Relaxed point defects in Sn2S3 (Pnma)

Each is one defect in a periodic cell, named by the atoms that it adds and removes. Nearby atoms may have rearranged, and its site needn't be the most stable one. Unless it was free, the lattice is the bulk crystal's, which may come from another functional.

One interstitial S atom (S37Sn24, charge +2), loosely relaxed in r2SCAN+rVV10:
61
Lattice="8.9732 -3.7579 0 0 11.2736 0 0 3.7579 14.0834" pbc="T T T"
S 2.969 -1.002 0.068
S 5.847 0.672 0.056
S 5.904 4.624 0.121
S 5.935 8.396 0.076
Sn 1.364 0.923 0.666
Sn 1.43 4.614 0.675
Sn 1.341 8.386 0.727
S 8.766 -0.985 1.429
S 8.727 2.726 1.482
S 8.741 6.534 1.485
S 5.881 0.136 2.022
Sn 4.319 6.502 2.258
Sn 4.251 2.852 2.385
Sn 3.721 10.359 2.561
S 2.48 4.72 2.95
S 2.345 1.041 3.046
S 2.464 8.321 3.083
S 7.182 4.69 4.082
S 7.151 8.545 4.057
S 7.434 1.051 4.232
Sn 8.849 6.64 4.701
Sn 0.015 2.819 4.896
Sn 0.066 6.719 4.914
S 4.433 10.414 5.394
S 4.439 2.865 5.518
S 4.409 6.579 5.514
Sn 6.088 1.003 6.325
Sn 6.075 4.746 6.292
Sn 6.029 8.475 6.266
S 1.561 4.719 6.896
S 1.561 8.499 6.903
S 1.539 12.211 6.906
S 7.584 6.623 7.116
S 7.546 -0.925 7.174
S 7.588 2.902 7.213
Sn 3.088 2.808 7.699
Sn 3.098 6.622 7.722
Sn 3.112 10.358 7.719
S 4.729 0.936 8.481
S 4.693 4.701 8.543
S 4.733 8.478 8.471
Sn 0.243 4.7 9.295
Sn 0.257 8.486 9.346
Sn 0.251 12.189 9.316
S 1.982 2.813 9.939
S 1.989 6.59 9.967
S 2.022 10.345 9.974
S 6.393 2.709 11.021
S 6.288 10.228 11.133
S 6.277 6.476 11.205
Sn 4.501 4.533 11.299
Sn 4.611 12.14 11.793
Sn 4.523 8.371 11.867
S 0.169 4.57 12.498
S 0.115 8.418 12.539
S 0.125 12.172 12.554
Sn 7.537 2.675 13.226
Sn 7.51 6.564 13.348
Sn 7.429 10.274 13.337
S 3.009 6.484 13.99
S 2.947 10.319 13.999

One interstitial S atom (S37Sn24, charge +4), loosely relaxed in r2SCAN+rVV10:
61
Lattice="8.9732 -3.7579 0 0 11.2736 0 0 3.7579 14.0834" pbc="T T T"
S 5.85 4.683 0.139
Sn 1.342 0.957 0.665
Sn 1.468 4.713 0.702
Sn 1.35 8.479 0.653
S 8.613 6.598 1.335
S 8.768 -0.894 1.412
S 8.767 2.812 1.461
Sn 4.807 -0.932 1.769
Sn 4.63 6.485 1.93
Sn 4.603 2.955 1.959
S 2.836 4.728 2.809
S 2.398 0.811 3.05
S 2.439 8.578 3.013
S 1.516 10.317 3.542
S 7.11 0.917 4.094
S 7.42 4.87 4.287
S 7.446 8.272 4.315
Sn 8.921 -0.869 4.877
Sn 8.921 2.736 4.853
S 4.349 2.817 5.468
S 4.399 6.597 5.517
S 4.374 10.318 5.498
Sn 8.802 6.562 5.624
Sn 5.957 0.932 6.299
Sn 5.938 4.641 6.338
Sn 5.943 8.501 6.374
S 1.407 8.535 6.832
S 1.416 12.105 6.843
S 1.483 4.688 6.879
S 7.51 -0.919 7.198
S 7.514 2.795 7.155
S 7.292 6.562 7.56
Sn 3.064 2.835 7.693
Sn 3.086 6.508 7.713
Sn 3.053 10.317 7.726
S 4.613 0.932 8.495
S 4.647 4.643 8.548
S 4.582 8.434 8.554
Sn 0.142 4.69 9.282
Sn 0.147 8.446 9.385
Sn 0.143 12.191 9.369
S 1.899 2.792 9.882
S 1.919 6.585 9.9
S 1.911 10.33 9.944
S 6.4 2.841 11.004
S 6.228 10.306 11.138
S 6.274 6.622 11.179
Sn 4.574 4.659 11.644
Sn 4.557 12.305 11.652
Sn 4.444 8.441 11.8
S 0.214 4.723 12.443
S 0.214 8.49 12.501
S 0.123 12.181 12.481
Sn 7.582 2.845 13.179
Sn 7.571 10.379 13.176
Sn 7.54 6.547 13.307
S 2.931 2.849 13.976
S 2.981 6.526 13.965
S 2.989 10.424 13.951
S 5.917 4.629 14.08
S 5.925 12.327 14.062

One interstitial S atom (S37Sn24, charge -2), loosely relaxed in r2SCAN+rVV10:
61
Lattice="8.9732 -3.7579 0 0 11.2736 0 0 3.7579 14.0834" pbc="T T T"
S 5.924 8.469 0.041
Sn 1.435 0.906 0.682
Sn 1.453 4.707 0.664
Sn 1.408 8.459 0.878
S 8.665 2.614 1.409
S 8.808 -0.936 1.451
S 8.634 6.761 1.456
Sn 4.59 6.358 1.879
Sn 4.602 -0.7 2.001
Sn 4.269 2.83 2.298
S 2.614 0.865 2.915
S 2.628 4.813 2.878
S 3.598 8.439 3.148
S 1.618 8.482 3.597
S 6.812 0.922 4.041
S 6.915 8.453 4.118
S 7.137 4.734 4.193
Sn 8.603 -0.9 4.637
Sn 8.761 2.718 4.711
Sn 8.814 6.676 4.951
S 4.247 2.865 5.562
S 4.24 6.533 5.603
S 4.177 10.363 5.601
Sn 5.816 0.943 6.348
Sn 5.896 4.697 6.394
Sn 5.802 8.475 6.354
S 1.422 4.678 6.986
S 1.365 8.439 7.004
S 1.415 12.244 6.978
S 7.407 -0.925 7.097
S 7.411 2.786 7.174
S 7.361 6.62 7.273
Sn 2.97 2.808 7.806
Sn 2.967 6.558 7.797
Sn 2.919 10.35 7.801
S 4.578 0.926 8.609
S 4.589 4.664 8.62
S 4.55 8.469 8.594
Sn 0.112 4.675 9.38
Sn 0.056 8.434 9.375
Sn 0.063 12.255 9.522
S 1.833 6.565 10.012
S 1.794 10.331 10.032
S 1.875 2.834 10.053
S 6.453 6.561 10.986
S 6.313 2.793 11.089
S 6.283 10.349 11.131
Sn 4.626 4.724 11.71
Sn 4.62 8.409 11.795
Sn 4.523 12.231 11.832
S 0.17 12.255 12.427
S 0.146 4.711 12.488
S 0.209 8.37 12.461
Sn 7.628 6.556 13.181
Sn 7.502 2.822 13.288
Sn 7.545 10.318 13.286
S 3.101 10.181 13.815
S 3.102 2.974 13.9
S 5.991 4.759 14.03
S 2.99 6.557 13.998
S 6.037 8.344 14.075

One interstitial S atom (S37Sn24, charge -4), loosely relaxed in r2SCAN+rVV10:
61
Lattice="8.9732 -3.7579 0 0 11.2736 0 0 3.7579 14.0834" pbc="T T T"
S 6.141 0.985 0.026
S 6.041 8.541 0.049
Sn 1.682 1.01 0.666
Sn 1.615 4.728 0.71
Sn 1.692 8.44 0.735
S 8.971 -0.896 1.519
S 8.87 2.708 1.492
S 0.007 10.512 1.763
Sn 4.737 -0.915 2.025
Sn 4.692 6.516 2.039
Sn 4.69 2.969 2.128
S 3.104 1.07 2.771
S 2.835 4.739 2.875
S 3.194 8.399 2.851
S 1.082 10.563 3.605
S 6.971 0.933 4.098
S 7.005 4.781 4.244
S 6.95 8.371 4.266
Sn 8.676 -0.977 4.816
Sn 8.681 2.821 4.806
S 4.209 2.797 5.444
Sn 8.486 6.596 5.425
S 4.128 6.563 5.532
S 4.148 10.35 5.498
Sn 5.767 0.923 6.321
Sn 5.678 4.645 6.392
Sn 5.67 8.481 6.416
S 1.267 8.46 6.847
S 1.258 12.148 6.792
S 1.26 4.694 6.851
S 7.334 -0.943 7.198
S 7.337 2.802 7.177
S 6.961 6.53 7.617
Sn 2.795 2.749 7.724
Sn 2.837 6.542 7.713
Sn 2.817 10.355 7.698
S 4.498 0.852 8.554
S 4.382 4.612 8.588
S 4.381 8.503 8.587
Sn 8.904 0.914 9.277
Sn 8.93 4.672 9.327
Sn 8.818 8.418 9.644
S 1.72 6.547 9.913
S 1.717 10.301 9.913
S 1.628 2.808 9.961
S 6.428 2.842 11.13
S 6.512 6.51 11.057
S 6.532 10.368 11.106
Sn 4.698 4.701 11.83
Sn 4.817 8.449 11.773
Sn 4.741 12.209 11.836
S 0.367 12.058 12.326
S 0.412 4.878 12.491
S 0.303 8.427 12.509
Sn 7.69 2.811 13.345
Sn 7.74 6.575 13.27
Sn 7.824 10.315 13.316
S 3.27 2.955 13.853
S 3.19 6.652 13.912
S 3.273 10.219 13.855
S 6.121 8.334 14.047

One interstitial S atom (S37Sn24, charge +1, atomic moments summing to 0.7 μB), loosely relaxed in r2SCAN+rVV10:
61
Lattice="8.9732 -3.7579 0 0 11.2736 0 0 3.7579 14.0834" pbc="T T T"
S 3.04 -0.974 0.034
S 5.956 4.621 0.07
S 5.975 8.428 0.076
Sn 1.452 0.925 0.713
Sn 1.42 4.651 0.707
Sn 1.399 8.402 0.721
S 8.782 -0.997 1.433
S 8.713 2.75 1.427
S 8.786 6.545 1.483
S 6.096 0.714 1.856
Sn 4.23 2.929 2.437
Sn 4.174 6.496 2.404
Sn 4.092 -0.958 2.488
S 2.515 0.962 3.025
S 2.31 4.746 3.029
S 2.417 8.378 3.04
S 7.138 4.659 4.076
S 7.056 8.494 4.074
S 7.25 0.944 4.28
Sn 8.806 6.606 4.684
Sn 8.969 2.873 4.841
Sn 8.906 -1.007 4.85
S 4.359 6.549 5.518
S 4.39 10.375 5.518
S 4.399 2.807 5.553
Sn 6.034 4.693 6.293
Sn 5.975 8.447 6.313
Sn 6.033 0.943 6.44
S 1.503 4.669 6.904
S 1.504 8.458 6.914
S 1.503 12.167 6.933
S 7.538 6.58 7.112
S 7.541 -0.987 7.204
S 7.557 2.859 7.213
Sn 3.039 2.77 7.714
Sn 3.038 6.581 7.707
Sn 3.072 10.309 7.749
S 4.656 4.673 8.521
S 4.681 8.416 8.516
S 4.67 0.912 8.566
Sn 0.198 4.658 9.315
Sn 0.217 8.452 9.373
Sn 0.222 12.163 9.357
S 1.95 2.791 9.954
S 1.948 6.548 9.954
S 1.99 10.307 9.997
S 6.406 2.731 11.013
S 6.373 6.549 11.052
S 6.33 10.296 11.139
Sn 4.582 4.631 11.285
Sn 4.605 8.404 11.828
Sn 4.624 12.188 11.822
S 0.205 4.585 12.516
S 0.201 8.417 12.515
S 0.207 12.213 12.52
Sn 7.59 2.695 13.216
Sn 7.564 6.588 13.238
Sn 7.474 10.277 13.352
S 5.927 4.572 13.912
S 3.04 6.536 14.038
S 2.985 10.31 14.023

One interstitial S atom (S37Sn24, charge -1, atomic moments summing to 0.6 μB), loosely relaxed in r2SCAN+rVV10:
61
Lattice="8.9732 -3.7579 0 0 11.2736 0 0 3.7579 14.0834" pbc="T T T"
S 2.973 -1.008 0.001
S 5.951 8.475 0.047
Sn 1.425 4.707 0.746
Sn 1.3 8.447 0.716
Sn 1.43 0.92 0.752
S 8.628 2.783 1.412
S 8.736 -0.955 1.51
S 8.652 6.617 1.453
Sn 4.655 6.331 1.977
Sn 4.674 -0.667 2.081
Sn 4.292 2.827 2.283
S 2.678 4.794 2.943
S 2.641 0.878 2.956
S 1.768 8.417 3.191
S 3.779 8.443 3.21
S 6.907 0.952 4.093
S 6.908 8.486 4.108
S 7.076 4.716 4.175
Sn 8.657 -0.902 4.685
Sn 8.75 2.762 4.811
Sn 8.743 6.659 4.82
S 4.246 2.852 5.576
S 4.245 6.536 5.634
S 4.212 10.391 5.625
Sn 5.847 0.957 6.384
Sn 5.882 4.7 6.397
Sn 5.826 8.48 6.375
S 1.41 8.445 6.938
S 1.399 4.679 6.983
S 1.412 12.227 6.961
S 7.442 -0.93 7.134
S 7.431 2.822 7.211
S 7.417 6.617 7.204
Sn 2.958 2.816 7.799
Sn 2.95 6.555 7.806
Sn 2.94 10.344 7.806
S 4.563 0.944 8.637
S 4.576 4.665 8.639
S 4.549 8.461 8.615
Sn 0.056 8.442 9.339
Sn 0.069 12.225 9.33
Sn 0.081 4.671 9.374
S 1.825 2.801 10.021
S 1.81 6.577 10.013
S 1.789 10.334 10.006
S 6.347 6.574 10.979
S 6.401 2.779 11.066
S 6.322 10.344 11.083
Sn 4.639 4.668 11.622
Sn 4.603 8.436 11.7
Sn 4.591 12.237 11.75
S 0.173 4.682 12.538
S 0.178 8.434 12.477
S 0.147 12.222 12.488
Sn 7.525 6.536 13.202
Sn 7.54 2.818 13.3
Sn 7.491 10.339 13.286
S 5.934 4.707 14.006
S 3.003 6.548 13.999
S 5.954 8.375 14.038
S 2.985 10.426 14.022

Sn in place of one S atom (S35Sn25, charge +2), loosely relaxed in r2SCAN+rVV10:
60
Lattice="8.9732 -3.7579 0 0 11.2736 0 0 3.7579 14.0834" pbc="T T T"
S 6.012 0.936 0.037
S 5.94 4.598 0.126
S 5.962 8.517 0.2
Sn 1.523 4.676 0.659
Sn 1.543 8.418 0.664
Sn 1.544 0.919 0.987
S 8.783 -0.778 1.544
S 8.914 2.812 1.461
S 8.74 6.366 1.543
Sn 4.446 -0.955 1.8
Sn 4.531 2.881 1.846
Sn 4.46 6.571 2.159
S 2.787 4.598 2.818
S 2.791 8.552 2.819
S 6.844 8.519 3.944
S 6.933 4.643 4.013
S 6.988 1 4.065
Sn 8.56 6.601 4.417
Sn 2.424 1.052 4.471
Sn 8.592 -0.907 4.57
Sn 8.79 2.849 4.708
S 4.257 6.577 5.503
S 4.214 10.45 5.502
S 4.245 2.805 5.571
Sn 5.939 4.786 6.34
Sn 5.889 8.419 6.294
Sn 5.925 0.962 6.364
S 1.453 8.488 6.936
S 7.445 -0.963 7.034
S 1.442 4.657 6.972
S 7.532 6.633 6.989
S 1.478 12.225 6.959
S 7.467 2.867 7.086
Sn 2.969 6.585 7.728
Sn 3.024 10.324 7.803
Sn 3.04 2.83 7.852
S 4.661 4.724 8.536
S 4.656 8.45 8.511
S 4.661 0.922 8.587
Sn 0.147 4.68 9.371
Sn 0.15 8.459 9.372
Sn 0.123 12.214 9.674
S 1.884 6.57 9.979
S 1.919 10.333 10.036
S 1.918 2.822 10.067
S 6.411 6.585 11.123
S 6.458 2.767 11.162
S 6.424 10.319 11.261
Sn 4.704 4.667 11.745
Sn 4.617 8.41 11.827
Sn 4.643 12.231 11.849
S 0.219 8.432 12.521
S 0.151 12.195 12.543
S 0.242 4.663 12.77
Sn 7.577 6.534 13.321
Sn 7.616 2.803 13.368
Sn 7.564 10.342 13.43
S 3.001 2.73 13.742
S 3.046 6.598 13.822
S 3.082 10.31 13.919

Sn in place of one S atom (S35Sn25, charge +4), loosely relaxed in r2SCAN+rVV10:
60
Lattice="8.9732 -3.7579 0 0 11.2736 0 0 3.7579 14.0834" pbc="T T T"
S 6.03 0.926 0.053
S 5.942 4.568 0.19
S 5.923 8.555 0.205
Sn 1.37 0.944 0.441
Sn 1.543 4.687 0.682
Sn 1.561 8.426 0.726
S 8.903 -0.976 1.492
S 8.911 2.811 1.494
S 8.863 6.577 1.511
Sn 4.571 2.86 2.043
Sn 4.625 -1.035 2.069
Sn 4.457 6.557 2.237
S 2.78 4.589 2.851
S 2.796 8.535 2.882
S 6.967 4.654 3.983
S 6.87 8.529 3.981
S 7.075 0.981 4.072
Sn 2.439 1.01 4.476
Sn 8.582 6.609 4.5
Sn 8.646 -0.922 4.698
Sn 8.838 2.864 4.731
S 4.24 2.77 5.533
S 4.266 6.58 5.489
S 4.218 10.459 5.496
Sn 5.939 0.957 6.349
Sn 5.948 4.797 6.313
Sn 5.889 8.409 6.311
S 1.456 4.649 6.898
S 1.457 8.502 6.925
S 1.501 12.209 6.887
S 7.536 6.632 7.003
S 7.439 -0.973 7.067
S 7.455 2.879 7.068
Sn 2.958 6.583 7.707
Sn 3.034 2.827 7.83
Sn 3.027 10.324 7.814
S 4.648 4.719 8.505
S 4.636 8.436 8.519
S 4.648 0.93 8.571
Sn 0.116 4.67 9.249
Sn 0.148 8.466 9.332
Sn 0.139 12.217 9.736
S 1.845 6.548 9.936
S 1.909 2.857 10.032
S 1.933 10.332 10.05
S 6.427 2.771 11.104
S 6.483 6.617 11.125
S 6.243 10.328 11.28
Sn 4.74 4.71 11.634
Sn 4.601 8.358 11.825
Sn 4.571 12.286 11.827
S 0.044 4.621 12.475
S 0.242 8.415 12.55
S 0.139 12.255 12.597
Sn 7.55 2.835 13.315
Sn 7.602 6.522 13.344
Sn 7.435 10.307 13.451
S 3.043 6.488 13.937
S 3.084 10.332 13.936
S 3.023 2.898 13.986

Sn in place of one S atom (S35Sn25, charge -2), loosely relaxed in r2SCAN+rVV10:
60
Lattice="8.9732 -3.7579 0 0 11.2736 0 0 3.7579 14.0834" pbc="T T T"
S 3.075 -0.832 0.033
S 6.044 0.923 0.09
S 5.975 8.479 0.115
S 5.784 4.632 0.211
Sn 1.473 4.705 0.733
Sn 1.415 0.928 0.798
Sn 1.396 8.484 0.818
S 8.811 -0.915 1.542
S 8.832 2.728 1.656
S 8.753 6.661 1.683
Sn 4.378 2.792 2.235
Sn 4.393 6.558 2.201
Sn 4.267 -0.897 2.375
S 2.691 4.679 2.931
S 2.549 0.976 3.036
S 2.594 8.434 2.982
S 7.058 4.704 4.038
S 7.059 0.942 4.091
S 7.08 8.482 4.093
Sn 8.859 6.591 4.507
Sn 8.84 2.827 4.557
Sn 8.825 -0.912 4.707
S 4.364 2.851 5.484
S 4.353 6.593 5.513
S 4.37 10.338 5.523
Sn 5.976 0.978 6.336
Sn 5.994 4.709 6.312
Sn 5.988 8.444 6.34
S 1.545 12.2 6.794
S 1.475 4.711 6.917
S 1.482 8.438 6.933
S 7.532 -0.916 7.136
S 7.525 2.839 7.128
S 7.523 6.578 7.132
Sn 3.053 2.823 7.669
Sn 3.06 6.577 7.719
Sn 3.057 10.32 7.699
S 4.654 0.947 8.515
S 4.658 4.679 8.505
S 4.665 8.448 8.526
Sn 0.158 12.198 9.154
Sn 0.198 4.704 9.337
Sn 0.213 8.432 9.368
S 1.911 2.796 9.89
S 1.93 10.365 9.93
S 1.964 6.556 9.972
S 6.382 2.797 11.143
S 6.192 6.567 11.108
S 6.091 10.349 11.13
Sn 4.612 4.662 11.861
Sn 4.477 8.426 11.927
Sn 4.563 12.269 11.887
Sn 0.326 12.251 12.284
S 0.205 4.731 12.612
S 0.233 8.362 12.564
Sn 7.595 2.809 13.326
Sn 7.487 6.586 13.328
Sn 7.396 10.3 13.361
S 2.997 6.521 14.03
S 3.059 10.299 14.001

Sn in place of one S atom (S35Sn25, charge +3, atomic moments summing to 0.7 μB), loosely relaxed in r2SCAN+rVV10:
60
Lattice="8.9732 -3.7579 0 0 11.2736 0 0 3.7579 14.0834" pbc="T T T"
S 6.007 0.939 0.031
S 5.933 4.585 0.155
S 5.95 8.542 0.226
Sn 1.523 4.692 0.662
Sn 1.541 8.421 0.675
Sn 1.445 0.942 0.781
S 8.807 -0.82 1.521
S 8.9 2.82 1.458
S 8.77 6.423 1.531
Sn 4.506 -0.981 1.878
Sn 4.547 2.876 1.922
Sn 4.453 6.575 2.19
S 2.784 4.601 2.822
S 2.784 8.555 2.83
S 6.951 4.649 3.999
S 6.872 8.515 3.965
S 7.023 0.987 4.064
Sn 2.444 1.017 4.474
Sn 8.583 6.598 4.457
Sn 8.621 -0.913 4.63
Sn 8.809 2.85 4.713
S 4.278 6.577 5.506
S 4.217 10.45 5.496
S 4.236 2.779 5.55
Sn 5.957 4.78 6.326
Sn 5.913 8.412 6.306
Sn 5.936 0.955 6.355
S 1.464 8.487 6.94
S 1.495 12.211 6.913
S 7.456 -0.964 7.049
S 1.454 4.651 6.96
S 7.55 6.621 6.992
S 7.471 2.863 7.075
Sn 2.98 6.58 7.727
Sn 3.044 2.819 7.84
Sn 3.035 10.323 7.803
S 4.668 4.709 8.518
S 4.662 8.448 8.512
S 4.663 0.921 8.576
Sn 0.16 4.673 9.347
Sn 0.171 8.454 9.364
Sn 0.143 12.214 9.702
S 1.893 6.561 9.979
S 1.938 10.334 10.043
S 1.936 2.823 10.059
S 6.43 2.752 11.139
S 6.425 6.615 11.114
S 6.3 10.337 11.288
Sn 4.721 4.687 11.681
Sn 4.591 8.384 11.855
Sn 4.596 12.274 11.91
S 0.22 8.43 12.519
S 0.131 12.224 12.547
S 0.147 4.644 12.661
Sn 7.584 2.824 13.342
Sn 7.578 6.53 13.316
Sn 7.499 10.326 13.439
S 2.997 2.803 13.814
S 3.036 6.561 13.864
S 3.08 10.325 13.913

Sn in place of one S atom (S35Sn25, charge -1, atomic moments summing to 0.7 μB), loosely relaxed in r2SCAN+rVV10:
60
Lattice="8.9732 -3.7579 0 0 11.2736 0 0 3.7579 14.0834" pbc="T T T"
S 3.074 -0.837 0.014
S 5.982 0.891 0.123
S 5.883 4.651 0.128
S 5.994 8.445 0.108
Sn 1.483 4.705 0.731
Sn 1.432 0.948 0.787
Sn 1.408 8.502 0.789
S 8.818 -0.906 1.548
S 8.803 2.747 1.605
S 8.78 6.661 1.662
Sn 4.366 2.806 2.267
Sn 4.373 6.562 2.252
Sn 4.285 -0.911 2.378
S 2.655 4.687 2.949
S 2.575 0.976 3.023
S 2.575 8.436 2.967
S 7.057 4.708 4.044
S 7.049 0.944 4.083
S 7.069 8.488 4.085
Sn 8.84 6.601 4.528
Sn 8.807 2.829 4.592
Sn 8.818 -0.908 4.713
S 4.36 2.854 5.498
S 4.346 6.593 5.517
S 4.363 10.343 5.523
Sn 5.965 0.974 6.329
Sn 5.978 4.715 6.316
Sn 5.979 8.448 6.332
S 1.544 12.205 6.824
S 1.479 4.698 6.937
S 1.485 8.439 6.936
S 7.524 -0.919 7.14
S 7.528 2.84 7.109
S 7.522 6.581 7.129
Sn 3.063 2.825 7.706
Sn 3.062 6.574 7.729
Sn 3.072 10.312 7.712
S 4.659 0.95 8.527
S 4.667 4.679 8.533
S 4.678 8.437 8.536
Sn 0.1 12.192 9.092
Sn 0.159 4.715 9.324
Sn 0.182 8.427 9.346
S 1.842 2.773 9.92
S 1.885 10.383 9.922
S 1.944 6.563 9.966
S 6.263 6.549 11.144
S 6.148 10.374 11.109
S 6.372 2.798 11.165
Sn 4.606 4.654 11.853
Sn 4.54 8.44 11.88
Sn 4.572 12.253 11.887
Sn 0.356 12.185 12.253
S 0.226 4.785 12.596
S 0.196 8.38 12.577
Sn 7.49 10.343 13.307
Sn 7.569 2.8 13.359
Sn 7.457 6.497 13.387
S 3.017 6.547 14.021
S 3.092 10.274 14.009

S in place of one Sn atom (S37Sn23, charge +2), loosely relaxed in r2SCAN+rVV10:
60
Lattice="8.9732 -3.7579 0 0 11.2736 0 0 3.7579 14.0834" pbc="T T T"
S 5.972 0.91 0.061
S 5.963 4.693 0.093
S 5.997 8.466 0.089
Sn 1.467 0.929 0.704
Sn 1.47 4.7 0.7
Sn 1.438 8.449 0.717
S 8.838 -0.938 1.515
S 8.813 2.807 1.529
S 8.811 6.587 1.531
Sn 4.346 2.812 2.232
Sn 4.321 -0.948 2.251
Sn 4.31 6.571 2.284
S 2.606 0.947 2.918
S 2.589 4.668 2.927
S 2.567 8.453 2.943
S 7.119 0.948 4.108
S 7.115 4.687 4.114
S 6.959 8.465 4.066
Sn 8.76 -0.989 4.71
Sn 8.89 2.825 4.713
Sn 8.752 6.64 4.689
S 4.368 2.808 5.524
S 4.292 10.375 5.518
S 4.278 6.555 5.563
Sn 5.985 0.917 6.326
Sn 5.971 4.739 6.333
Sn 5.899 8.432 6.322
S 1.462 4.6 6.977
S 1.443 8.489 6.963
S 7.465 -0.986 7.16
S 7.54 2.829 7.205
S 7.484 6.614 7.155
S 1.345 12.195 7.177
Sn 3.162 2.875 7.717
Sn 3.125 10.237 7.722
Sn 2.96 6.556 7.771
S 4.64 0.923 8.539
S 4.66 4.707 8.59
S 4.621 8.405 8.588
Sn 8.877 4.639 9.236
Sn 8.898 0.907 9.265
S 0.84 12.2 9.284
S 1.71 6.547 9.936
S 1.85 2.588 9.99
S 1.859 10.527 9.986
S 6.49 2.815 11.108
S 6.382 6.597 11.138
S 6.411 10.314 11.14
Sn 4.704 4.682 11.77
Sn 4.649 8.463 11.844
Sn 4.722 12.213 11.827
S 0.19 4.663 12.56
S 0.189 8.47 12.561
S 0.162 12.196 12.579
Sn 7.581 2.813 13.366
Sn 7.529 6.568 13.374
Sn 7.54 10.327 13.374
S 3.007 2.8 13.983
S 3.027 6.567 13.96
S 3.022 10.348 13.986

S in place of one Sn atom (S37Sn23, charge -2), relaxed in r2SCAN+rVV10:
60
Lattice="8.9732 -3.7579 0 0 11.2736 0 0 3.7579 14.0834" pbc="T T T"
S 5.899 0.982 0.04
S 5.917 4.696 0.132
S 5.904 8.501 0.111
Sn 1.377 0.974 0.706
Sn 1.399 4.716 0.681
Sn 1.353 8.516 0.697
S 8.751 -0.898 1.496
S 8.757 2.826 1.491
S 8.733 6.65 1.536
Sn 4.267 -0.902 2.252
Sn 4.284 2.83 2.269
Sn 4.273 6.613 2.25
S 2.527 0.968 2.931
S 2.554 4.721 2.906
S 2.529 8.486 2.904
S 7.095 4.73 4.035
S 7.122 0.912 4.057
S 7.174 8.458 4.123
Sn 8.81 2.839 4.679
Sn 8.888 6.568 4.83
Sn 8.893 -0.936 4.857
S 4.359 2.857 5.509
S 4.311 6.613 5.518
S 4.378 10.319 5.494
Sn 5.997 0.948 6.284
Sn 5.952 4.712 6.261
Sn 5.982 8.458 6.321
S 1.602 12.205 6.834
S 7.553 2.826 7.032
S 1.528 4.699 6.989
S 1.465 8.499 7.048
S 7.537 -0.934 7.147
S 7.507 6.543 7.109
Sn 3.073 10.39 7.714
Sn 3.039 2.76 7.795
Sn 3.044 6.614 7.795
S 4.799 0.98 8.496
S 4.706 4.709 8.516
S 4.727 8.435 8.516
Sn 8.813 4.568 9.314
Sn 0.34 4.548 9.47
S 0.481 10.725 9.92
S 1.919 6.656 10.022
S 2.13 2.836 10.066
S 2.454 10.373 10.127
S 6.395 2.833 11.075
S 6.388 6.633 11.087
S 6.291 10.344 11.161
Sn 4.596 4.707 11.537
Sn 4.53 12.27 11.685
Sn 4.58 8.438 11.807
S 0.114 8.461 12.547
S 0.091 4.714 12.569
S 0.106 12.296 12.597
Sn 7.478 6.604 13.323
Sn 7.431 2.862 13.354
Sn 7.427 10.368 13.387
S 2.942 2.868 13.971
S 2.953 6.591 13.967
S 2.945 10.381 13.962

S in place of one Sn atom (S37Sn23, charge -4), loosely relaxed in r2SCAN+rVV10:
60
Lattice="8.9732 -3.7579 0 0 11.2736 0 0 3.7579 14.0834" pbc="T T T"
S 5.84 0.841 0.064
S 5.935 8.516 0.08
S 5.843 4.833 0.183
Sn 1.424 0.978 0.732
Sn 1.403 4.751 0.708
Sn 1.326 8.515 0.806
S 8.795 -0.898 1.528
S 8.814 2.81 1.645
S 8.742 6.695 1.603
Sn 4.332 -0.897 2.249
Sn 4.392 2.833 2.201
Sn 4.302 6.65 2.193
S 2.614 0.986 2.936
S 2.658 4.709 2.89
S 2.548 8.527 2.977
S 7.093 4.713 4.027
S 7.139 0.902 4.083
S 7.176 8.458 4.131
Sn 8.868 2.828 4.579
Sn 8.877 6.558 4.812
Sn 8.903 -0.946 4.872
S 4.356 2.825 5.473
S 4.298 6.61 5.509
S 4.381 10.33 5.485
Sn 6.003 0.953 6.309
Sn 5.936 4.677 6.252
Sn 5.956 8.463 6.316
S 1.599 12.195 6.727
S 1.492 4.7 6.93
S 1.438 8.464 7.016
S 7.53 2.835 7.058
S 7.463 6.534 7.096
S 7.536 -0.951 7.165
Sn 3.017 10.372 7.707
Sn 2.994 2.765 7.758
Sn 3.04 6.581 7.786
S 4.742 0.959 8.488
S 4.681 4.664 8.472
S 4.679 8.46 8.5
Sn 8.882 4.672 9.365
Sn 0.352 4.561 9.451
S 0.278 10.906 9.79
S 2.033 2.75 9.995
S 2.011 6.563 10.019
S 2.22 10.364 10.091
S 6.076 6.603 10.964
S 6.406 2.836 11.076
S 6.343 10.32 11.163
Sn 4.534 4.657 11.698
Sn 4.635 12.258 11.727
Sn 4.552 8.478 11.9
S 0.28 8.284 12.522
S 0.117 4.716 12.601
S 0.255 12.481 12.657
Sn 7.49 6.603 13.194
Sn 7.494 2.878 13.343
Sn 7.469 10.358 13.411
S 2.949 2.833 14.042
S 3.009 6.6 13.974
S 2.92 10.438 13.981
